Relaxed structures: LaAgF4

In LaAgF4, every La atom was replaced by Y or Lu. Each began in the structure of LaAgF4, and the atoms and the lattice relaxed within its symmetry.

LaAgF4 (P4/mmm), relaxed in LDA (GPAW):
{"group": "P4/mmm", "cell": {"a": 3.997, "c": 5.582}, "sites": [["Ag", "1a", 0, 0, 0], ["F", "4i", 0, 0.5, 0.2649], ["La", "1d", 0.5, 0.5, 0.5]]}

YAgF4 (P4/mmm), unstable to distortion according to a learned potential, relaxed in LDA (GPAW):
{"group": "P4/mmm", "cell": {"a": 3.739, "c": 5.688}, "sites": [["Ag", "1a", 0, 0, 0], ["F", "4i", 0, 0.5, 0.2826], ["Y", "1d", 0.5, 0.5, 0.5]]}

YAgF4 (P4/mmm), unstable to distortion according to a learned potential, relaxed in WC (SIESTA):
{"group": "P4/mmm", "cell": {"a": 3.809, "c": 5.83}, "sites": [["Ag", "1a", 0, 0, 0], ["F", "4i", 0, 0.5, 0.285], ["Y", "1d", 0.5, 0.5, 0.5]]}

LuAgF4 (P4/mmm), unstable to distortion according to a learned potential, relaxed in PBEsol (VASP):
{"group": "P4/mmm", "cell": {"a": 3.751, "c": 5.83}, "sites": [["Ag", "1a", 0, 0, 0], ["F", "4i", 0, 0.5, 0.2876], ["Lu", "1d", 0.5, 0.5, 0.5]]}

LuAgF4 (P4/mmm), unstable to distortion according to a learned potential, relaxed in r2SCAN (VASP):
{"group": "P4/mmm", "cell": {"a": 3.759, "c": 5.863}, "sites": [["Ag", "1a", 0, 0, 0], ["F", "4i", 0, 0.5, 0.2883], ["Lu", "1d", 0.5, 0.5, 0.5]]}

LuAgF4 (P4/mmm), unstable to distortion according to a learned potential, relaxed in LDA (GPAW):
{"group": "P4/mmm", "cell": {"a": 3.692, "c": 5.714}, "sites": [["Ag", "1a", 0, 0, 0], ["F", "4i", 0, 0.5, 0.2855], ["Lu", "1d", 0.5, 0.5, 0.5]]}

LuAgF4 (P4/mmm), unstable to distortion according to a learned potential, relaxed in WC (SIESTA):
{"group": "P4/mmm", "cell": {"a": 3.751, "c": 5.853}, "sites": [["Ag", "1a", 0, 0, 0], ["F", "4i", 0, 0.5, 0.2881], ["Lu", "1d", 0.5, 0.5, 0.5]]}

YAgF4 (P4/mmm), held on the lattice of LaAgF4, relaxed in HSE06 (VASP):
{"group": "P4/mmm", "cell": {"a": 4.074, "c": 5.89}, "sites": [["Ag", "1a", 0, 0, 0], ["F", "4i", 0, 0.5, 0.2909], ["Y", "1d", 0.5, 0.5, 0.5]]}

YAgF4 (P4/mmm), held on the lattice of LaAgF4, relaxed in PBEsol (VASP):
{"group": "P4/mmm", "cell": {"a": 4.038, "c": 5.736}, "sites": [["Ag", "1a", 0, 0, 0], ["F", "4i", 0, 0.5, 0.286], ["Y", "1d", 0.5, 0.5, 0.5]]}

YAgF4 (P4/mmm), held on the lattice of LaAgF4, relaxed in r2SCAN (VASP):
{"group": "P4/mmm", "cell": {"a": 4.063, "c": 5.764}, "sites": [["Ag", "1a", 0, 0, 0], ["F", "4i", 0, 0.5, 0.2862], ["Y", "1d", 0.5, 0.5, 0.5]]}

YAgF4 (P4/mmm), held on the lattice of LaAgF4, relaxed in LDA (GPAW):
{"group": "P4/mmm", "cell": {"a": 3.997, "c": 5.582}, "sites": [["Ag", "1a", 0, 0, 0], ["F", "4i", 0, 0.5, 0.2834], ["Y", "1d", 0.5, 0.5, 0.5]]}

YAgF4 (P4/mmm), held on the lattice of LaAgF4, relaxed in WC (SIESTA):
{"group": "P4/mmm", "cell": {"a": 4.053, "c": 5.759}, "sites": [["Ag", "1a", 0, 0, 0], ["F", "4i", 0, 0.5, 0.2864], ["Y", "1d", 0.5, 0.5, 0.5]]}
